Relaxed structures from a DFT study of interstitial O in a stack of orthorhombic Hf0.5Zr0.5O2 between TiN(111) electrodes

They can include metastable forms and reference structures, such as a clean host or a free molecule. Learned potentials proposed many of the starting structures, and made any amorphous part.

A periodic cell (Hf36N60O145Ti80Zr36, net moment 0.9 μB), relaxed in r2SCAN:
357
Lattice="15.1531 0 0 0 10.5307 0 -2.4378 1.1262 24.9902" pbc="T T T"
Ti 8.709 0.149 0.008
Ti 11.732 0.089 0.006
Ti 1.056 2.746 0.046
Ti 4.044 2.847 0.024
Ti 10.121 2.766 0.019
Ti 1.052 8.024 0.036
Ti 4.061 8.113 0.009
Ti 10.189 8.091 0.001
Ti 2.624 0.171 0.085
Ti 2.611 5.428 0.071
N 10.177 6.296 1.002
N 10.203 1.023 1.095
N 4.11 1.085 1.129
N 7.135 1.088 1.056
N 13.216 1.053 1.099
N 2.556 3.669 1.141
N 5.603 3.719 1.076
N 8.65 3.695 1.068
N 11.682 3.667 1.07
N 14.7 3.662 1.102
N 1.069 6.284 1.139
N 4.099 6.342 1.119
N 7.131 6.348 1.065
N 13.197 6.296 1.073
N 2.559 8.942 1.143
N 8.649 8.942 1.075
N 11.699 8.917 1.096
N 14.712 8.937 1.126
N 5.61 8.989 1.099
N 1.073 1.018 1.15
Ti 8.651 7.194 2.229
Ti 2.581 1.944 2.344
Ti 5.606 1.949 2.292
Ti 8.647 1.932 2.276
Ti 11.696 1.926 2.273
Ti 14.702 1.916 2.33
Ti 1.072 4.55 2.327
Ti 13.205 4.533 2.28
Ti 4.099 4.57 2.317
Ti 7.133 4.558 2.255
Ti 10.169 4.58 2.253
Ti 2.573 7.211 2.327
Ti 5.613 7.231 2.262
Ti 11.69 7.191 2.265
Ti 14.701 7.178 2.322
Ti 1.059 9.828 2.338
Ti 4.111 9.843 2.322
Ti 7.143 9.834 2.268
Ti 10.173 9.834 2.306
Ti 13.201 9.795 2.299
N 5.622 0.202 3.532
N 8.658 0.18 3.514
N 11.686 0.169 3.54
N 7.139 2.816 3.508
N 10.171 2.804 3.513
N 13.19 2.799 3.547
N 8.664 5.444 3.489
N 11.676 5.431 3.513
N 5.62 5.456 3.504
N 4.096 8.086 3.54
N 7.149 8.084 3.5
N 10.172 8.061 3.511
N 2.583 0.171 3.583
N 14.705 0.17 3.575
N 1.059 2.796 3.581
N 4.095 2.806 3.564
N 2.567 5.43 3.56
N 14.693 5.427 3.558
N 1.055 8.068 3.571
N 13.188 8.06 3.551
Ti 7.149 1.049 4.742
Ti 8.655 3.697 4.725
Ti 4.077 6.313 4.748
Ti 7.16 6.304 4.681
Ti 5.622 8.968 4.75
Ti 8.658 8.952 4.736
Ti 13.174 1.024 4.801
Ti 4.096 1.054 4.825
Ti 10.162 1.068 4.76
Ti -0.45 3.686 4.803
Ti 2.593 3.688 4.817
Ti 5.614 3.67 4.77
Ti 11.667 3.683 4.783
Ti 1.051 6.302 4.809
Ti 10.16 6.337 4.759
Ti 13.153 6.288 4.788
Ti 2.587 8.941 4.817
Ti 11.669 8.942 4.792
Ti -0.45 8.954 4.802
Ti 1.078 1.042 4.852
N 8.658 1.923 5.939
N 10.158 4.537 5.948
N 7.128 4.59 5.889
N 5.64 7.247 5.867
N 8.646 7.178 5.945
N 7.15 9.85 5.928
N 10.157 9.808 5.944
N -0.46 1.908 6.016
N 5.653 1.96 5.977
N 11.675 1.952 5.973
N 4.103 4.543 5.982
N 1.049 4.554 6.003
N 13.129 4.581 6.004
N -0.486 7.179 5.997
N 2.579 7.171 5.972
N 11.669 7.214 5.968
N 1.06 9.823 6.008
N 4.14 9.818 5.986
N 13.139 9.852 6.013
N 2.626 1.902 6.051
Ti 5.61 5.533 6.917
Ti 7.223 2.863 7.021
Ti 7.135 8.082 7.01
Ti 10.162 2.749 7.127
Ti 1.086 2.798 7.146
Ti 13.211 2.845 7.086
Ti -0.528 5.415 7.118
Ti 2.588 5.449 7.08
Ti 8.627 5.387 7.052
Ti 11.582 5.499 7.088
Ti 10.179 8.042 7.125
Ti 1.058 8.07 7.142
Ti 4.17 8.057 7.105
Ti 13.19 8.119 7.088
Ti -0.516 10.671 7.143
Ti 5.656 10.748 7.061
Ti 8.668 10.678 7.075
Ti 11.584 10.768 7.106
Ti 4.203 2.827 7.172
Ti 2.63 10.562 7.215
O 5.767 8.941 8.152
O 7.029 6.252 8.267
O 1.211 1.089 8.402
O -0.584 3.464 8.442
O 4.181 6.262 8.376
O 1.151 6.354 8.383
O 4.214 0.834 8.519
O 9.927 1.03 8.489
O 8.676 3.668 8.454
O 9.916 6.27 8.472
O -0.635 8.714 8.483
O 8.68 8.854 8.463
O 4.104 3.482 9.094
Zr 5.575 4.724 9.508
Zr 2.68 7.53 9.523
Zr 10.467 4.483 9.607
Zr 0.583 4.731 9.596
Zr 10.458 9.789 9.597
Zr 0.652 9.965 9.593
Zr 8.026 1.906 9.668
Zr 2.755 2.09 9.654
Zr 8.209 7.154 9.74
Zr 13.142 1.751 9.815
Zr 13.165 7.086 9.817
Zr 4.901 9.705 9.833
O 6.638 0.658 10.631
O 11.763 3.213 10.716
O 6.66 3.284 10.749
O 6.638 8.485 10.711
O 11.752 8.503 10.732
O 11.73 0.588 10.813
O 6.83 5.936 10.814
O 11.781 5.851 10.784
O 1.487 3.317 10.891
O 1.866 5.915 10.931
O 1.756 0.693 11.026
O 1.394 8.504 10.964
O 9.218 3.128 11.131
O -0.76 5.618 11.089
O 9.274 5.762 11.09
O -0.805 10.87 11.084
O 9.181 11.028 11.096
O 4.016 8.123 11.164
O 9.204 8.378 11.184
O -1.016 2.902 11.356
O 4.497 5.362 11.41
O -1.076 8.11 11.484
O 3.806 2.681 11.567
O 4.466 10.629 11.703
Hf 7.754 9.768 11.943
Hf 10.571 1.84 12.037
Hf 12.922 4.426 12.041
Hf 7.84 4.486 12.037
Hf 5.539 7.063 12.035
Hf 5.529 1.841 12.06
Hf 2.859 4.441 12.145
Hf 10.637 7.116 12.054
Hf 12.929 9.705 12.069
Hf 0.518 1.853 12.2
Hf 0.544 7.029 12.175
Hf 2.739 9.691 12.156
O 11.926 0.631 13.32
O 6.923 0.653 13.266
O 6.525 3.286 13.292
O 11.557 3.271 13.278
O 6.919 5.916 13.328
O 11.95 5.896 13.301
O 6.489 8.547 13.273
O 11.556 8.535 13.308
O 1.821 5.812 13.449
O 1.459 3.209 13.45
O 1.453 8.447 13.457
O 1.826 11.092 13.478
O 9.56 1.362 13.801
O -1.22 3.974 13.85
O 8.909 3.984 13.784
O 9.565 6.619 13.785
O 8.874 9.267 13.759
O -0.57 1.302 13.886
O -0.551 6.558 13.912
O 4.521 6.63 13.854
O 3.798 9.207 13.942
O -1.23 9.266 13.903
O 4.612 1.415 14.012
O 3.811 3.997 13.983
Zr 7.875 2.215 14.592
Zr 12.921 2.206 14.621
Zr 5.514 4.862 14.607
Zr 10.564 4.853 14.602
Zr 7.877 7.51 14.569
Zr 12.953 7.485 14.627
Zr 5.488 10.116 14.566
Zr 10.532 10.103 14.599
Zr 2.871 2.186 14.703
Zr 0.445 4.801 14.726
Zr 2.855 7.434 14.714
Zr 0.45 10.078 14.739
O 6.908 0.832 15.872
O 11.919 0.85 15.903
O 6.527 3.481 15.87
O 11.564 3.481 15.873
O 6.903 6.113 15.885
O 11.923 6.116 15.884
O 6.518 8.747 15.86
O 11.562 8.749 15.881
O 1.814 0.858 15.997
O 1.463 3.476 16.016
O 1.803 6.113 15.995
O 1.459 8.741 16.02
O 8.919 8.087 16.339
O -1.192 2.797 16.405
O 8.915 2.814 16.363
O 4.485 5.432 16.381
O 9.538 5.431 16.376
O -1.198 8.06 16.428
O 3.858 8.058 16.441
O 4.496 10.667 16.401
O 9.529 10.702 16.38
O 3.854 2.798 16.463
O -0.583 5.433 16.475
O -0.58 10.704 16.477
Hf 5.535 1.882 17.109
Hf 10.553 1.896 17.148
Hf 7.875 4.519 17.148
Hf 5.539 7.163 17.119
Hf 10.561 7.17 17.127
Hf 7.861 9.79 17.135
Hf 2.839 4.53 17.213
Hf 12.908 4.516 17.168
Hf 2.842 9.792 17.213
Hf 12.899 9.788 17.172
Hf 0.46 1.892 17.25
Hf 0.458 7.152 17.259
O 6.537 3.225 18.416
O 11.546 3.262 18.435
O 6.866 5.87 18.445
O 11.898 5.895 18.439
O 6.529 8.499 18.432
O 11.544 8.522 18.431
O 1.78 5.814 18.512
O 1.786 11.085 18.508
O 6.865 11.137 18.451
O 11.889 11.153 18.464
O 1.472 3.19 18.58
O 1.476 8.453 18.582
O 4.481 1.353 18.805
O 4.473 6.618 18.791
O 9.508 1.385 18.885
O -1.228 3.977 18.916
O 3.856 3.961 18.924
O 8.873 3.992 18.932
O 9.51 6.633 18.857
O -1.228 9.249 18.92
O 3.858 9.224 18.926
O 8.875 9.259 18.892
O -0.588 1.348 18.999
O -0.586 6.61 19.003
Zr 7.867 2.22 19.749
Zr 12.899 2.236 19.728
Zr 5.482 4.863 19.675
Zr 10.518 4.893 19.695
Zr 7.878 7.467 19.714
Zr 12.893 7.507 19.715
Zr 5.472 10.141 19.686
Zr 10.495 10.147 19.714
Zr 2.908 2.162 19.771
Zr 0.415 4.812 19.788
Zr 2.921 7.427 19.78
Zr 0.423 10.079 19.78
O 1.731 0.95 21.034
O 6.456 3.548 21.012
O 1.735 6.21 21.048
O 11.469 8.812 21.045
O 11.438 3.54 21.052
O 4.226 5.768 21.117
O 6.79 6.153 21.102
O 11.908 6.17 21.067
O 6.447 8.787 21.073
O 4.207 11.026 21.128
O 6.756 11.428 21.101
O 11.927 11.438 21.107
O 1.426 3.587 21.241
O 1.418 8.851 21.242
O 8.949 8.207 21.337
O -1.244 2.966 21.416
O 3.887 3.087 21.433
O 9.421 5.63 21.362
O -1.233 8.226 21.41
O 3.878 8.338 21.439
O 9.43 10.916 21.359
O 8.87 2.93 21.48
O -0.691 5.519 21.484
O -0.672 10.789 21.482
Hf 7.911 9.803 22.126
Hf 0.316 1.935 22.181
Hf 5.348 1.986 22.21
Hf 7.904 4.626 22.166
Hf 2.867 4.741 22.24
Hf 0.305 7.181 22.194
Hf 5.369 7.226 22.218
Hf 12.853 9.871 22.243
Hf 2.851 9.969 22.231
Hf 10.507 2.015 22.277
Hf 12.817 4.63 22.271
Hf 10.496 7.265 22.283
O 12.178 3.032 23.622
O 11.059 5.647 23.588
O 4.567 5.686 23.616
O 12.197 8.307 23.615
O 1.6 11.038 23.646
O 10.915 10.962 23.65
O 4.695 11.073 23.646
O 6.306 3.046 23.679
O 1.604 5.754 23.657
O 7.728 11.001 23.768
O 0.166 3.048 23.856
O 0.177 8.33 23.853
Ti 10.744 3.932 24.916
Ti 4.693 4.016 24.933
Ti 9.275 6.507 24.913
Ti 6.161 6.576 24.928
Ti 10.801 9.206 24.932
Ti 4.641 9.282 24.926
Ti 3.17 1.302 24.987
Ti 12.284 1.293 24.973
Ti 3.187 6.603 24.961
Ti 12.299 6.567 24.955

A periodic cell (Hf36N60O145Ti80Zr36, net moment 2.5 μB), relaxed in r2SCAN:
357
Lattice="15.1531 0 0 0 10.5307 0 -2.4378 1.1262 24.9902" pbc="T T T"
Ti 8.738 0.155 -0.002
Ti 1.088 2.754 0.042
Ti 4.07 2.846 0.022
Ti 10.146 2.77 0.012
Ti 1.089 8.027 0.036
Ti 4.09 8.112 0.014
Ti 2.657 0.175 0.082
Ti 2.647 5.43 0.074
N 10.204 6.3 0.996
N 1.103 1.025 1.143
N 10.239 1.027 1.083
N 4.14 1.083 1.128
N 7.168 1.089 1.051
N 13.245 1.059 1.091
N 2.589 3.674 1.145
N 5.633 3.723 1.077
N 8.68 3.699 1.06
N 11.713 3.668 1.06
N 14.731 3.67 1.097
N 1.104 6.288 1.137
N 4.132 6.342 1.123
N 7.159 6.348 1.063
N 13.229 6.298 1.064
N 2.594 8.943 1.143
N 8.678 8.946 1.067
N 11.729 8.921 1.087
N 14.744 8.938 1.118
N 5.642 8.984 1.096
Ti 10.204 4.582 2.24
Ti 8.675 7.193 2.226
Ti 2.611 1.947 2.343
Ti 8.675 1.934 2.265
Ti 11.724 1.934 2.271
Ti 14.736 1.924 2.321
Ti 5.642 1.957 2.271
Ti 13.234 4.535 2.271
Ti 1.102 4.553 2.333
Ti 4.133 4.574 2.325
Ti 7.171 4.558 2.259
Ti 2.61 7.208 2.333
Ti 5.646 7.225 2.262
Ti 11.726 7.196 2.255
Ti 14.733 7.177 2.311
Ti 1.092 9.83 2.326
Ti 4.145 9.839 2.322
Ti 7.167 9.834 2.265
Ti 10.198 9.84 2.296
Ti 13.233 9.807 2.28
N 5.652 0.201 3.518
N 8.696 0.187 3.507
N 11.718 0.18 3.522
N 7.172 2.817 3.501
N 10.208 2.811 3.509
N 13.226 2.812 3.542
N 8.691 5.446 3.483
N 11.707 5.435 3.498
N 5.649 5.456 3.513
N 7.178 8.08 3.5
N 10.201 8.067 3.496
N 13.215 8.07 3.525
N 2.61 0.173 3.57
N 14.737 0.181 3.557
N 1.09 2.806 3.583
N 4.121 2.811 3.562
N 2.612 5.429 3.575
N 14.732 5.434 3.551
N 1.097 8.066 3.562
N 4.131 8.069 3.553
Ti 7.185 1.034 4.715
Ti 8.7 3.696 4.713
Ti 7.166 6.31 4.704
Ti 10.188 6.346 4.732
Ti 8.693 8.956 4.722
Ti 4.13 1.04 4.788
Ti 13.207 1.04 4.785
Ti 1.11 1.057 4.846
Ti 10.21 1.076 4.764
Ti -0.422 3.698 4.808
Ti 2.611 3.694 4.844
Ti 5.635 3.673 4.764
Ti 11.713 3.7 4.776
Ti 1.131 6.317 4.82
Ti 4.126 6.301 4.801
Ti 13.188 6.287 4.757
Ti -0.416 8.951 4.76
Ti 2.626 8.964 4.814
Ti 5.663 8.952 4.755
Ti 11.688 8.965 4.762
N 5.693 1.943 5.94
N 8.698 1.924 5.932
N 7.182 4.576 5.875
N 10.2 4.551 5.932
N 5.668 7.202 5.935
N 8.688 7.186 5.928
N 11.688 7.213 5.922
N 10.188 9.823 5.935
N 7.174 9.871 5.91
N -0.439 1.913 6.009
N 2.611 1.9 6.034
N 11.729 1.962 5.973
N 4.149 4.537 6.004
N 1.087 4.576 6.007
N 13.194 4.597 6.043
N -0.442 7.202 5.955
N 2.634 7.161 6.001
N 1.093 9.819 5.984
N 4.159 9.814 5.955
N 13.165 9.884 5.97
Ti 7.227 2.864 7.014
Ti 5.726 5.422 7.014
Ti 8.675 5.398 7.049
Ti 7.195 8.118 6.993
Ti 13.19 8.162 6.99
Ti 5.631 10.741 7.028
Ti 4.191 2.779 7.143
Ti 10.218 2.771 7.129
Ti 13.245 2.835 7.101
Ti -0.426 5.537 7.081
Ti 11.615 5.491 7.06
Ti 1.07 8.07 7.135
Ti 4.195 8.093 7.104
Ti 10.21 8.058 7.118
Ti -0.47 10.647 7.095
Ti 8.689 10.684 7.055
Ti 11.613 10.779 7.119
Ti 1.028 2.818 7.21
Ti 2.644 5.345 7.199
Ti 2.663 10.591 7.177
O 5.819 9.017 8.132
O 5.843 3.667 8.2
O 7.15 6.356 8.164
O 1.198 1.034 8.348
O 8.706 3.632 8.441
O 1.221 6.376 8.351
O -0.634 8.753 8.42
O 4.232 0.934 8.488
O 9.919 1.039 8.499
O 9.938 6.284 8.48
O 8.693 8.835 8.463
O -0.633 2.965 8.793
O 14.035 5.587 9.009
Zr 2.663 2.212 9.551
Zr 10.448 4.492 9.616
Zr 13.056 7.208 9.606
Zr 2.63 7.511 9.56
Zr 10.415 9.783 9.609
Zr 0.715 9.933 9.588
Zr 8.091 1.857 9.732
Zr 0.586 4.703 9.656
Zr 13.161 1.79 9.836
Zr 8.114 7.109 9.774
Zr 4.85 9.648 9.797
Zr 4.968 4.42 9.857
O 6.657 0.591 10.609
O 6.66 3.169 10.738
O 11.758 3.218 10.685
O 6.671 5.832 10.708
O 6.61 8.434 10.702
O 11.669 8.506 10.743
O 11.71 0.555 10.84
O 11.802 5.85 10.774
O 1.774 0.683 11.001
O 1.382 3.24 10.958
O 1.791 5.963 10.978
O 1.338 8.524 11.019
O -0.795 10.792 11.045
O 9.165 0.513 11.086
O 4.013 2.905 11.131
O 9.226 3.135 11.11
O 9.203 5.771 11.077
O 3.963 8.153 11.241
O 9.168 8.375 11.179
O 13.981 8.002 11.43
O -0.558 5.329 11.585
O 4.387 5.416 11.646
O 4.382 10.698 11.596
O 13.942 2.696 11.653
Hf 7.737 9.737 11.944
Hf 5.53 1.795 12.011
Hf 7.768 4.47 11.983
Hf 5.517 7.072 12.029
Hf 10.636 7.1 12.042
Hf 12.907 9.672 12.046
Hf 10.6 1.841 12.052
Hf 12.915 4.43 12.093
Hf 0.481 1.771 12.219
Hf 2.687 4.447 12.17
Hf 0.454 7.031 12.227
Hf 2.706 9.686 12.163
O 6.892 0.658 13.238
O 11.915 0.618 13.328
O 6.469 3.292 13.26
O 11.499 3.262 13.305
O 6.901 5.922 13.27
O 11.913 5.894 13.316
O 11.523 8.527 13.304
O 6.468 8.56 13.253
O 1.418 3.182 13.461
O 1.809 5.816 13.492
O 1.438 8.447 13.499
O 1.787 11.073 13.488
O 9.529 1.352 13.783
O 8.858 3.986 13.754
O 9.539 6.615 13.782
O 8.845 9.266 13.758
O 4.535 1.403 13.913
O 3.775 3.943 13.921
O 4.548 6.675 13.943
O -1.246 9.243 13.867
O 3.785 9.221 13.941
O -0.567 1.279 13.98
O -1.323 4 14.028
O -0.549 6.605 14.049
Zr 7.846 2.231 14.566
Zr 12.902 2.196 14.628
Zr 10.523 4.835 14.6
Zr 5.458 4.86 14.563
Zr 7.855 7.498 14.557
Zr 12.906 7.484 14.645
Zr 5.46 10.123 14.562
Zr 10.509 10.103 14.594
Zr 2.83 2.166 14.723
Zr 2.832 7.435 14.732
Zr 0.395 4.809 14.751
Zr 0.416 10.049 14.759
O 6.87 0.838 15.848
O 6.487 3.48 15.843
O 6.488 8.743 15.843
O 11.886 0.835 15.908
O 11.512 3.462 15.89
O 6.879 6.098 15.855
O 11.892 6.099 15.892
O 11.526 8.741 15.883
O 1.782 0.841 16.013
O 1.424 3.466 16.023
O 1.783 6.109 16.02
O 1.434 8.73 16.05
O 8.876 2.81 16.345
O 8.884 8.077 16.34
O 4.453 5.415 16.372
O 9.505 5.426 16.376
O 4.456 10.685 16.373
O 9.496 10.701 16.374
O -1.254 2.758 16.478
O 3.826 2.799 16.451
O -0.591 5.41 16.541
O -1.242 8.055 16.454
O 3.831 8.07 16.463
O -0.601 10.674 16.517
Hf 5.509 1.887 17.098
Hf 10.524 1.895 17.14
Hf 7.835 4.516 17.123
Hf 5.511 7.15 17.092
Hf 10.53 7.159 17.128
Hf 7.83 9.786 17.12
Hf 2.801 4.528 17.215
Hf 12.873 4.501 17.168
Hf 2.813 9.794 17.223
Hf 12.864 9.785 17.183
Hf 0.423 1.879 17.261
Hf 0.427 7.149 17.269
O 6.504 3.233 18.398
O 11.504 3.264 18.445
O 6.841 5.875 18.424
O 11.869 5.895 18.441
O 6.492 8.502 18.413
O 11.505 8.523 18.436
O 6.836 11.143 18.432
O 1.76 5.816 18.529
O 1.761 11.084 18.523
O 11.857 11.159 18.464
O 1.439 3.189 18.584
O 1.445 8.453 18.598
O 4.451 1.348 18.794
O 4.451 6.616 18.783
O 9.478 1.381 18.886
O -1.275 3.989 18.945
O 3.828 3.955 18.924
O 8.838 3.992 18.921
O 9.482 6.63 18.865
O 3.829 9.227 18.939
O -1.272 9.256 18.942
O 8.837 9.262 18.888
O -0.606 1.348 19.027
O -0.605 6.62 19.032
Zr 7.837 2.224 19.729
Zr 12.871 2.241 19.723
Zr 5.457 4.866 19.656
Zr 10.488 4.885 19.689
Zr 7.841 7.472 19.695
Zr 12.865 7.508 19.718
Zr 5.45 10.144 19.676
Zr 10.468 10.143 19.707
Zr 2.878 2.159 19.768
Zr 0.384 4.812 19.79
Zr 2.895 7.421 19.775
Zr 0.392 10.074 19.788
O 6.428 3.542 20.994
O 1.708 11.478 21.043
O 11.412 3.536 21.061
O 4.206 5.76 21.113
O 6.77 6.146 21.089
O 1.713 6.21 21.056
O 11.885 6.165 21.063
O 6.421 8.782 21.059
O 11.44 8.809 21.055
O 4.193 11.022 21.131
O 6.741 11.423 21.091
O 11.905 11.436 21.095
O 1.407 3.586 21.238
O 1.398 8.85 21.246
O 8.918 8.196 21.329
O -1.268 2.962 21.422
O 3.863 3.075 21.434
O 9.404 5.614 21.375
O -1.258 8.225 21.418
O 3.854 8.324 21.445
O 9.418 10.902 21.367
O 8.842 2.919 21.47
O -0.709 5.513 21.499
O -0.692 10.779 21.5
Hf 7.889 9.797 22.116
Hf 0.288 1.936 22.176
Hf 5.337 1.99 22.206
Hf 7.875 4.612 22.158
Hf 2.848 4.733 22.229
Hf 0.28 7.185 22.189
Hf 5.351 7.218 22.209
Hf 2.832 9.964 22.22
Hf 10.484 2.005 22.26
Hf 12.795 4.63 22.27
Hf 10.467 7.252 22.265
Hf 12.821 9.878 22.25
O 12.2 3.039 23.629
O 4.594 5.686 23.612
O 11.075 5.654 23.59
O 12.222 8.312 23.627
O 10.956 10.954 23.632
O 4.728 11.071 23.648
O 6.333 3.053 23.66
O 1.627 5.75 23.668
O 1.627 11.032 23.657
O 7.756 11.001 23.762
O 0.197 3.052 23.853
O 0.208 8.326 23.856
Ti 10.776 3.932 24.916
Ti 4.72 4.017 24.922
Ti 9.303 6.512 24.907
Ti 6.184 6.583 24.922
Ti 10.832 9.211 24.927
Ti 4.675 9.287 24.92
Ti 9.324 1.214 24.984
Ti 3.201 1.305 24.983
Ti 12.317 1.299 24.963
Ti 3.216 6.596 24.965
Ti 12.334 6.571 24.952
Ti 7.782 9.22 24.983
